Relaxed surfaces of LiLu4Ge4 (Pnma)

Miller indices refer to the conventional cell with roughly a = 7.0 Å, b = 14.3 Å, c = 7.5 Å. A slab's termination, or an adsorbate's site, needn't be the most stable one. Unless it was free, the lattice is the bulk crystal's, which may come from another functional.

A (121) slab (48 Ge, 12 Li and 48 Lu atoms), relaxed in r2SCAN:
108
Lattice="10.2374 0 0 -0.7993 17.5953 0 0 0 28.8755" pbc="T T F"
Li 0.626 0.55 7.894
Ge 2.272 17.335 8.399
Lu 3.085 2.621 8.602
Lu 0.567 14.965 8.687
Lu 4.121 15.148 8.671
Ge 0.197 3.012 8.976
Ge 5.883 3.15 9.105
Lu 8.054 1.443 9.159
Li 8.799 8.443 9.222
Lu 6.006 10.216 9.408
Ge 8.801 16.572 9.619
Ge 6.324 16.395 9.68
Ge 6.495 7.494 9.841
Ge 4.946 12.797 9.841
Lu 8.17 4.993 9.851
Ge 0.076 12.506 9.866
Lu 4.574 5.431 10.006
Lu 7.655 13.765 10.012
Ge 8.466 10.859 10.422
Lu 5.011 0.525 10.502
Ge 2.358 7.098 10.582
Ge 2.254 16.026 10.646
Lu 1.288 0.839 10.899
Ge -0.122 6.961 10.887
Lu 1.066 9.771 10.933
Ge 3.755 10.771 10.969
Lu 1.324 4.462 11.207
Lu 2.474 13.241 11.224
Ge 3.602 2.896 11.286
Ge 9.224 2.705 11.379
Li 5.196 15.066 11.738
Li -0.122 15.291 11.748
Lu 4.559 8.314 11.89
Ge 6.51 6.096 12.037
Lu 6.498 3.169 12.337
Lu 8.187 8.612 12.288
Lu 7.621 17.363 12.318
Lu 5.975 11.935 12.548
Lu 9.594 12.232 12.721
Ge 7.682 14.458 12.754
Li 8.965 5.483 12.985
Ge 5.747 0.252 13.19
Li 4.09 5.327 13.154
Lu 1.385 7.289 13.367
Lu 2.604 16.154 13.395
Ge 0.184 17.533 13.599
Ge 4.023 13.649 13.807
Ge 0.213 9.847 13.879
Lu 3.469 2.084 13.954
Lu 10.089 2.515 13.994
Lu 2.921 10.837 13.982
Ge 1.518 13.563 13.957
Ge 1.761 4.649 14.112
Ge 5.702 9.6 14.199
Ge 3.736 7.995 14.676
Ge 7.677 12.946 14.764
Ge 7.92 4.032 14.918
Lu 6.518 6.759 14.894
Lu -0.651 15.08 14.881
Lu 5.97 15.512 14.921
Ge 9.225 7.749 14.997
Ge 5.415 3.947 15.068
Ge 9.254 0.062 15.277
Lu 6.835 1.442 15.481
Lu 8.054 10.306 15.509
Li 5.348 12.269 15.722
Ge 3.691 17.343 15.685
Li 0.473 12.113 15.891
Ge 1.756 3.138 16.121
Lu -0.156 5.364 16.155
Lu 3.464 5.661 16.328
Lu 2.94 14.427 16.538
Lu 1.817 0.232 16.558
Lu 1.251 8.984 16.588
Ge 2.928 11.5 16.839
Lu 4.879 9.281 16.985
Li 9.56 2.304 17.127
Li 4.242 2.529 17.137
Ge 0.214 14.891 17.497
Ge 5.836 14.699 17.589
Lu 6.964 4.354 17.651
Lu 8.114 13.133 17.669
Ge 5.683 6.825 17.907
Lu 8.373 7.825 17.942
Ge 9.56 10.634 17.989
Lu 8.15 16.756 17.976
Ge 7.184 1.569 18.229
Ge 7.081 10.497 18.293
Lu 4.427 17.07 18.373
Ge 0.972 6.736 18.454
Lu 1.783 3.83 18.863
Lu 4.864 12.164 18.869
Ge 4.493 4.799 19.035
Ge 9.362 5.089 19.009
Ge 2.943 10.101 19.035
Lu 1.269 12.602 19.024
Ge 3.114 1.201 19.196
Ge 0.637 1.024 19.257
Lu 3.432 7.38 19.468
Li 0.639 9.152 19.654
Lu 1.385 16.152 19.717
Ge 3.555 14.445 19.771
Ge 9.241 14.583 19.9
Lu 5.317 2.447 20.205
Lu 8.871 2.63 20.188
Lu 6.353 14.975 20.274
Ge 7.166 0.261 20.476
Li 8.812 17.045 20.981

A (121) slab (48 Ge, 12 Li and 48 Lu atoms), relaxed in r2SCAN:
108
Lattice="10.2374 0 0 -0.7993 17.5953 0 0 0 27.6679" pbc="T T F"
Ge 2.275 17.33 7.851
Lu 3.018 2.584 7.991
Lu 0.541 15.062 8.069
Lu 4.123 15.177 8.063
Ge 0.153 3.108 8.422
Li 3.647 8.535 8.443
Lu 8.147 1.419 8.457
Ge 5.884 3.094 8.483
Li 8.789 8.449 8.615
Lu 6.159 10.327 8.782
Ge 6.404 7.54 9.096
Ge 6.317 16.423 9.079
Ge 8.771 16.545 9.131
Lu 8.151 5.009 9.229
Ge 4.975 12.831 9.209
Ge 0.105 12.574 9.274
Lu 4.586 5.373 9.409
Lu 7.678 13.796 9.426
Lu 5.023 0.535 9.897
Ge 8.548 10.888 9.855
Ge 2.349 7.066 9.978
Ge 2.263 16.018 10.057
Lu 1.238 0.826 10.207
Ge 3.762 10.731 10.202
Ge -0.147 6.977 10.291
Lu 1.054 9.794 10.388
Lu 1.315 4.472 10.631
Lu 2.501 13.235 10.625
Ge 3.602 2.899 10.675
Ge 9.198 2.724 10.758
Li 5.185 15.09 11.137
Li -0.118 15.289 11.162
Lu 4.595 8.339 11.313
Ge 6.504 6.128 11.412
Lu 6.492 3.204 11.746
Lu 8.176 8.633 11.693
Lu 7.621 17.355 11.747
Lu 5.983 11.929 11.906
Lu 9.619 12.246 12.145
Ge 7.688 14.454 12.166
Li 8.95 5.502 12.369
Ge 5.731 0.242 12.596
Li 4.096 5.341 12.575
Lu 1.375 7.291 12.759
Lu 2.594 16.143 12.803
Ge 0.179 17.534 12.976
Ge 4.042 13.637 13.178
Lu 3.461 2.087 13.345
Ge 0.227 9.853 13.288
Lu 10.075 2.515 13.375
Lu 2.922 10.826 13.38
Ge 1.541 13.555 13.378
Ge 1.76 4.655 13.503
Ge 5.703 9.62 13.601
Ge 3.735 7.976 14.067
Ge 7.678 12.94 14.165
Ge 7.897 4.041 14.29
Lu 6.516 6.769 14.288
Lu -0.637 15.081 14.293
Lu 5.978 15.508 14.323
Ge 9.211 7.743 14.38
Ge 5.396 3.959 14.49
Ge 9.259 0.061 14.692
Lu 6.844 1.452 14.865
Lu 8.063 10.304 14.909
Li 5.342 12.255 15.092
Ge 3.707 17.353 15.072
Li 0.488 12.093 15.299
Ge 1.75 3.141 15.502
Lu -0.181 5.349 15.523
Lu 3.455 5.666 15.762
Lu 1.817 0.24 15.921
Lu 2.946 14.392 15.922
Lu 1.262 8.962 15.975
Ge 2.934 11.467 16.256
Lu 4.843 9.256 16.355
Li 9.556 2.306 16.505
Li 4.253 2.506 16.531
Ge 0.24 14.872 16.91
Lu 6.937 4.36 17.043
Lu 8.124 13.124 17.037
Ge 5.836 14.696 16.993
Lu 8.384 7.801 17.28
Ge 9.585 10.618 17.377
Ge 5.676 6.865 17.466
Lu 8.2 16.769 17.461
Ge 7.175 1.578 17.611
Ge 7.09 10.529 17.69
Ge 0.891 6.708 17.813
Lu 4.416 17.06 17.771
Lu 1.76 3.8 18.242
Lu 4.852 12.223 18.259
Ge 9.333 5.021 18.393
Lu 1.288 12.586 18.439
Ge 0.667 1.05 18.536
Ge 4.464 4.764 18.459
Ge 3.121 1.172 18.589
Ge 3.034 10.055 18.572
Lu 3.279 7.269 18.886
Li 0.649 9.146 19.053
Li 5.791 9.06 19.225
Ge 3.555 14.501 19.185
Ge 9.285 14.488 19.246
Lu 1.291 16.176 19.21
Lu 5.315 2.418 19.605
Lu 8.897 2.533 19.598
Lu 6.42 15.011 19.677
Ge 7.163 0.265 19.817

A (120) slab (48 Ge, 12 Li and 48 Lu atoms), relaxed in r2SCAN:
108
Lattice="7.5162 0 0 0 19.9668 0 0 0 30.0117" pbc="T T F"
Ge 6.743 14.533 7.533
Lu 5.263 16.805 7.87
Lu 6.368 11.727 7.996
Ge 7.113 18.661 8.17
Li 3.616 14.001 8.482
Ge 4.937 3.657 8.564
Lu 5.171 0.669 8.743
Ge 7.336 9.24 8.669
Lu 2.232 10.61 8.686
Ge 3.4 7.79 8.841
Ge 1.038 13.317 8.873
Lu 1.153 16.406 9.054
Lu 5.952 6.384 9.154
Li 7.384 3.239 9.308
Lu 2.615 5.186 9.394
Ge 3.461 18.353 9.448
Lu 1.358 0.167 9.595
Ge 3.071 2.429 9.725
Ge 4.431 12.134 10.022
Lu 6.18 14.336 10.347
Lu 5.146 9.396 10.395
Ge 3.977 16.033 10.394
Lu 1.328 8.276 10.907
Li 0.157 11.456 10.873
Ge 0.311 5.379 10.985
Ge 6.535 1.299 11.099
Lu 6.102 18.218 11.07
Ge 3.998 6.842 11.251
Ge 2.745 10.862 11.487
Lu 2.326 13.898 11.45
Lu 5.19 3.836 11.6
Li 3.904 0.746 11.737
Lu 1.345 2.807 11.988
Ge 0.235 16.037 12.018
Lu 2.454 17.743 12.108
Ge 0.722 19.938 12.364
Ge 6.816 9.713 12.654
Lu 6.257 6.896 12.916
Lu 5.068 11.896 12.888
Ge 7.242 13.63 12.976
Li 3.605 8.98 13.281
Lu 2.329 5.886 13.412
Lu 5.142 15.787 13.571
Ge 4.769 18.814 13.572
Ge 3.495 2.878 13.747
Ge 7.251 4.298 13.763
Ge 1.028 8.427 13.954
Lu 1.401 11.471 13.987
Lu 6.159 1.41 14.1
Li 7.357 18.238 14.186
Ge 3.487 13.608 14.484
Lu 2.428 0.327 14.582
Lu 1.329 15.336 14.604
Ge 3.06 17.536 14.922
Ge 4.457 7.27 15.09
Lu 5.088 4.512 15.43
Lu 6.187 9.47 15.407
Ge 4.029 11.198 15.528
Li 0.159 6.568 15.825
Lu 1.357 3.429 15.912
Lu 6.116 13.335 16.025
Ge 6.489 16.379 16.058
Ge 0.265 0.541 16.249
Ge 4.021 1.961 16.264
Ge 2.747 5.992 16.44
Lu 2.374 9.018 16.441
Lu 5.187 18.919 16.6
Li 3.911 15.826 16.73
Ge 0.275 11.176 17.036
Lu 2.449 12.91 17.124
Lu 1.259 17.91 17.095
Ge 0.7 15.093 17.358
Ge 6.794 4.868 17.648
Lu 5.062 7.063 17.904
Lu 6.171 2.032 18.023
Ge 7.281 8.769 17.994
Li 3.612 4.093 18.275
Lu 2.326 1.003 18.412
Ge 4.771 13.944 18.525
Lu 5.191 10.908 18.562
Ge 3.518 17.964 18.761
Ge 0.981 3.54 18.913
Lu 1.415 6.588 18.941
Ge 7.206 19.426 19.027
Li 7.359 13.35 19.139
Lu 6.188 16.53 19.105
Ge 3.539 8.773 19.618
Lu 2.37 15.41 19.616
Lu 1.336 10.47 19.665
Ge 3.085 12.672 19.989
Ge 4.445 2.41 20.287
Lu 6.158 4.673 20.417
Ge 4.056 6.453 20.563
Lu 4.901 19.62 20.617
Li 0.132 1.6 20.704
Lu 1.565 18.422 20.858
Lu 6.363 8.4 20.958
Ge 6.478 11.488 21.139
Ge 4.116 17.016 21.171
Lu 2.345 4.17 21.269
Lu 5.284 14.196 21.326
Ge 0.18 15.566 21.342
Ge 2.579 1.182 21.448
Li 3.9 10.805 21.529
Ge 0.403 6.145 21.842
Lu 1.149 13.079 22.016
Lu 2.253 8.001 22.142
Ge 0.773 10.273 22.478

A (021) slab (32 Ge, 8 Li and 32 Lu atoms), relaxed in r2SCAN:
72
Lattice="6.9506 0 0 0 20.7703 0 0 0 24.444" pbc="T T F"
Ge 1.383 1.683 7.737
Ge 3.606 12.508 7.74
Ge 2.124 18.011 7.687
Lu 2.493 9.931 7.87
Lu 1.261 4.592 8.011
Lu 3.434 15.425 8.042
Ge 4.694 8.198 8.173
Lu 0.192 19.928 8.432
Ge 2.333 7.141 8.503
Ge 4.675 18.039 8.491
Li 5.896 2.343 8.574
Lu 5.65 10.778 8.631
Li 1.17 12.976 8.639
Ge 3.391 2.894 8.703
Lu 6.875 16.213 8.67
Lu 4.551 5.475 8.8
Ge 5.533 13.656 8.945
Lu 3.423 20.681 9.09
Lu 0.038 7.74 10.216
Ge 1.199 10.595 10.206
Ge 6.776 4.676 10.36
Ge 2.002 14.802 10.363
Lu 2.321 17.738 10.49
Lu 1.205 2.229 10.592
Ge 5.729 0.571 10.73
Lu 3.427 12.308 10.874
Lu 3.546 8.442 10.965
Li 4.62 15.339 11.034
Li 2.305 5.375 11.061
Lu 5.749 18.525 11.154
Ge 1.202 20.204 11.171
Lu 4.613 3.022 11.395
Ge 5.717 10.258 11.393
Ge 0.169 16.085 11.514
Lu 6.881 13.05 11.557
Ge 4.928 5.918 11.65
Ge 1.453 7.187 12.794
Lu 3.406 0.055 12.887
Ge 3.644 17.79 12.93
Lu 1.138 10.083 13.05
Ge 2.242 2.847 13.051
Ge 4.677 13.671 13.273
Lu 2.274 15.351 13.29
Li 5.78 7.73 13.383
Li 1.145 18.536 13.41
Lu 0.071 4.663 13.479
Lu 6.902 0.797 13.57
Ge 2.253 12.534 13.714
Lu 4.68 10.877 13.852
Lu 5.796 16.137 13.954
Ge 3.301 8.429 14.084
Ge 5.478 19.074 14.081
Ge 4.674 2.51 14.238
Lu 3.513 5.365 14.228
Lu 6.898 13.194 15.354
Ge 2.058 20.219 15.499
Lu 1.076 7.63 15.644
Ge 6.866 10.211 15.741
Li 4.645 0.129 15.805
Lu 2.174 2.328 15.813
Lu 3.4 17.663 15.774
Ge 5.808 5.964 15.941
Li 2.421 10.762 15.87
Lu 3.667 13.947 16.012
Ge 1.2 15.836 15.953
Ge 1.219 4.907 16.271
Lu 4.736 8.513 16.433
Lu 6.909 18.451 16.402
Lu 5.969 3.174 16.574
Ge 0.13 0.597 16.704
Ge 4.858 11.422 16.707
Ge 5.6 15.865 16.757

A (101) slab (48 Ge, 12 Li and 48 Lu atoms), relaxed in r2SCAN:
108
Lattice="10.2374 0 0 0 14.3328 0 0 0 31.2572" pbc="T T F"
Ge 1.983 3.583 7.608
Ge 7.977 3.583 8.452
Lu 10.216 1.913 8.732
Lu 10.216 5.253 8.732
Ge 5.476 3.583 8.78
Lu 3.564 1.507 8.963
Lu 3.564 5.66 8.963
Lu 8.433 8.442 9.191
Lu 8.433 13.057 9.191
Ge 5.655 7.816 9.425
Ge 5.655 13.683 9.425
Li 0.674 10.75 9.545
Ge 0.974 7.764 9.58
Ge 0.974 13.735 9.58
Li 6.028 10.75 9.781
Ge 1.837 3.583 10.205
Lu 6.907 1.775 10.423
Lu 6.907 5.391 10.423
Lu 3.352 8.963 10.52
Lu 3.352 12.536 10.52
Ge 8.482 10.75 10.761
Ge 9.305 0.556 11.202
Ge 9.305 6.611 11.202
Li 4.35 3.583 11.321
Li 9.605 3.583 11.438
Ge 4.535 0.477 11.608
Ge 4.535 6.689 11.608
Lu 1.815 1.377 12.094
Lu 1.815 5.79 12.094
Lu 6.773 8.614 12.214
Lu 0.166 8.992 12.242
Lu 0.166 12.507 12.242
Lu 6.773 12.885 12.214
Ge 4.845 10.75 12.307
Ge 2.333 10.75 12.502
Ge 7.28 3.583 12.644
Ge 8.495 10.75 13.432
Ge 3.187 3.583 13.66
Ge 0.661 3.583 13.842
Lu 5.369 1.827 13.873
Lu 5.369 5.34 13.873
Lu 8.984 1.393 13.958
Lu 8.984 5.773 13.958
Lu 3.705 8.565 14.09
Lu 3.705 12.934 14.09
Ge 1.007 7.687 14.558
Ge 1.007 13.812 14.558
Li 6.177 10.75 14.701
Ge 6.512 7.699 14.937
Li 1.268 10.75 14.909
Ge 6.512 13.801 14.937
Ge 7.299 3.583 15.203
Lu 8.872 8.994 15.585
Lu 8.872 12.505 15.585
Lu 2.165 1.828 15.672
Lu 2.165 5.339 15.672
Ge 3.737 10.75 16.054
Ge 4.525 0.532 16.32
Li 9.769 3.583 16.349
Ge 4.525 6.634 16.32
Li 4.86 3.583 16.556
Ge 10.03 0.521 16.7
Ge 10.03 6.646 16.7
Lu 7.332 1.399 17.168
Lu 7.332 5.768 17.168
Lu 2.053 8.56 17.299
Lu 2.053 12.94 17.299
Lu 5.668 8.993 17.384
Ge 0.138 10.75 17.415
Lu 5.668 12.506 17.384
Ge 7.85 10.75 17.597
Ge 2.542 3.583 17.825
Ge 3.757 10.75 18.613
Ge 8.704 3.583 18.755
Ge 6.191 3.583 18.95
Lu 4.264 1.448 19.043
Lu 0.633 1.826 19.015
Lu 0.633 5.341 19.015
Lu 4.264 5.718 19.043
Lu 9.222 8.543 19.163
Lu 9.222 12.956 19.163
Ge 6.501 7.644 19.649
Ge 6.501 13.856 19.649
Li 1.431 10.75 19.819
Li 6.687 10.75 19.936
Ge 1.732 7.722 20.055
Ge 1.732 13.777 20.055
Ge 2.555 3.583 20.496
Lu 7.685 1.796 20.738
Lu 7.685 5.37 20.738
Lu 4.129 8.941 20.834
Lu 4.129 12.558 20.834
Ge 9.199 10.75 21.052
Li 5.008 3.583 21.476
Ge 10.062 0.598 21.677
Li 0.125 3.583 21.712
Ge 10.062 6.568 21.677
Ge 5.381 0.65 21.832
Ge 5.381 6.516 21.832
Lu 2.604 1.276 22.066
Lu 2.604 5.89 22.066
Lu 7.473 8.673 22.295
Lu 7.473 12.826 22.295
Lu 0.82 9.08 22.525
Ge 5.56 10.75 22.477
Lu 0.82 12.42 22.525
Ge 3.06 10.75 22.806
Ge 9.054 10.75 23.649

A (111) slab (48 Ge, 12 Li and 48 Lu atoms), relaxed in r2SCAN with the first 49 atoms held:
108
Lattice="10.2374 0 0 4.7191 15.2142 0 0 0 30.1529" pbc="T T F"
Ge 3.721 1.969 11.835
Ge 6.479 5.216 11.846
Lu 9.608 14.612 12.048
Lu 5.991 15.059 12.107
Ge 9.222 1.85 12.168
Lu 13.166 10.287 12.427
Ge 7.663 12.576 12.54
Ge 10.454 9.305 12.594
Lu 11.604 6.728 12.825
Lu 6.509 2.505 12.918
Li 8.94 4.847 12.88
Ge 5.718 9.187 12.927
Li 4.076 4.768 13.102
Li 5.362 12.157 13.715
Ge 3.721 7.739 13.89
Li 10.735 12.078 13.937
Lu 13.166 14.421 13.899
Lu 8.071 10.197 13.992
Ge 9.222 7.62 14.223
Ge 1.775 4.35 14.277
Lu 6.509 6.639 14.39
Ge 10.454 15.076 14.649
Lu 3.448 1.867 14.71
Lu 10.067 2.314 14.769
Ge 13.197 11.71 14.972
Ge 5.718 14.957 14.982
Ge 7.877 4.045 15.133
Lu 8.071 13.501 15.168
Ge 5.363 3.974 15.333
Lu 11.509 9.213 15.443
Lu 4.889 9.597 15.679
Lu 10.067 5.618 15.946
Lu 3.448 6.001 16.182
Ge 9.593 11.24 16.291
Lu 6.885 1.713 16.457
Ge 7.08 11.169 16.492
Ge 9.239 0.257 16.643
Ge 1.76 3.504 16.653
Lu 4.889 12.901 16.856
Lu 11.509 13.347 16.915
Ge 4.503 0.138 16.976
Lu 8.447 8.575 17.235
Ge 13.181 10.864 17.348
Ge 5.735 7.594 17.402
Lu 6.885 5.017 17.633
Lu 1.79 0.793 17.725
Li 4.221 3.136 17.688
Ge 11.236 7.475 17.735
Li 9.595 3.057 17.91
Lu 7.667 11.751 7.823
Ge 4.956 11.155 7.903
Ge 10.333 10.795 8.074
Lu 5.992 8.545 8.172
Li 8.808 6.715 8.489
Ge 8.491 9.329 9.041
Li 10.105 13.869 8.959
Lu 12.723 11.827 9.117
Li 5.233 13.744 9.105
Lu 2.898 0.942 9.299
Ge 6.491 5.995 9.341
Ge 3.778 9.456 9.578
Ge 10.359 1.523 9.742
Lu 11.323 8.478 9.763
Ge 5.687 1.454 9.907
Lu 8.199 3.638 10.047
Lu 4.573 4.052 9.988
Ge 7.689 13.475 10.053
Ge 2.36 5.789 10.194
Lu 8.076 0.017 10.37
Ge 10.127 5.748 10.502
Lu 5.991 11 10.739
Lu 9.589 11.309 10.855
Lu 4.541 7.307 11.103
Lu 8.175 7.699 11.398
Lu 1.351 3.436 11.518
Ge 4.036 12.984 11.471
Ge 11.774 12.884 11.638
Li 10.878 10.449 18.538
Ge 9.27 6.085 18.749
Li 5.946 10.305 18.673
Lu 8.414 12.706 18.671
Ge 4.504 5.862 18.937
Lu 3.33 8.457 18.88
Ge 7.222 2.556 19.062
Lu 1.802 4.915 19.09
Ge 5.723 13.467 19.435
Lu 9.013 0.236 19.483
Lu 5.239 0.603 19.665
Ge 8.437 9.994 19.74
Ge 11.149 13.181 19.74
Ge 3.145 2.475 20.065
Lu 13.603 11.813 20.093
Ge 10.888 2.37 20.214
Lu 6.734 7.535 20.261
Lu 10.353 7.972 20.558
Lu 5.391 3.976 20.739
Lu 8.791 4.194 20.733
Ge 4.82 9.548 21.039
Lu 2.204 0.07 21.187
Ge 12.579 9.453 21.401
Ge 7.19 1.855 21.529
Lu 6.726 11.573 21.56
Ge 9.207 13.658 21.592
Lu 10.309 11.076 21.669
Ge 4.577 13.805 21.855
Lu 11.96 14.277 22.142
Ge 8.313 9.13 22.181
Li 9.66 1.287 22.291
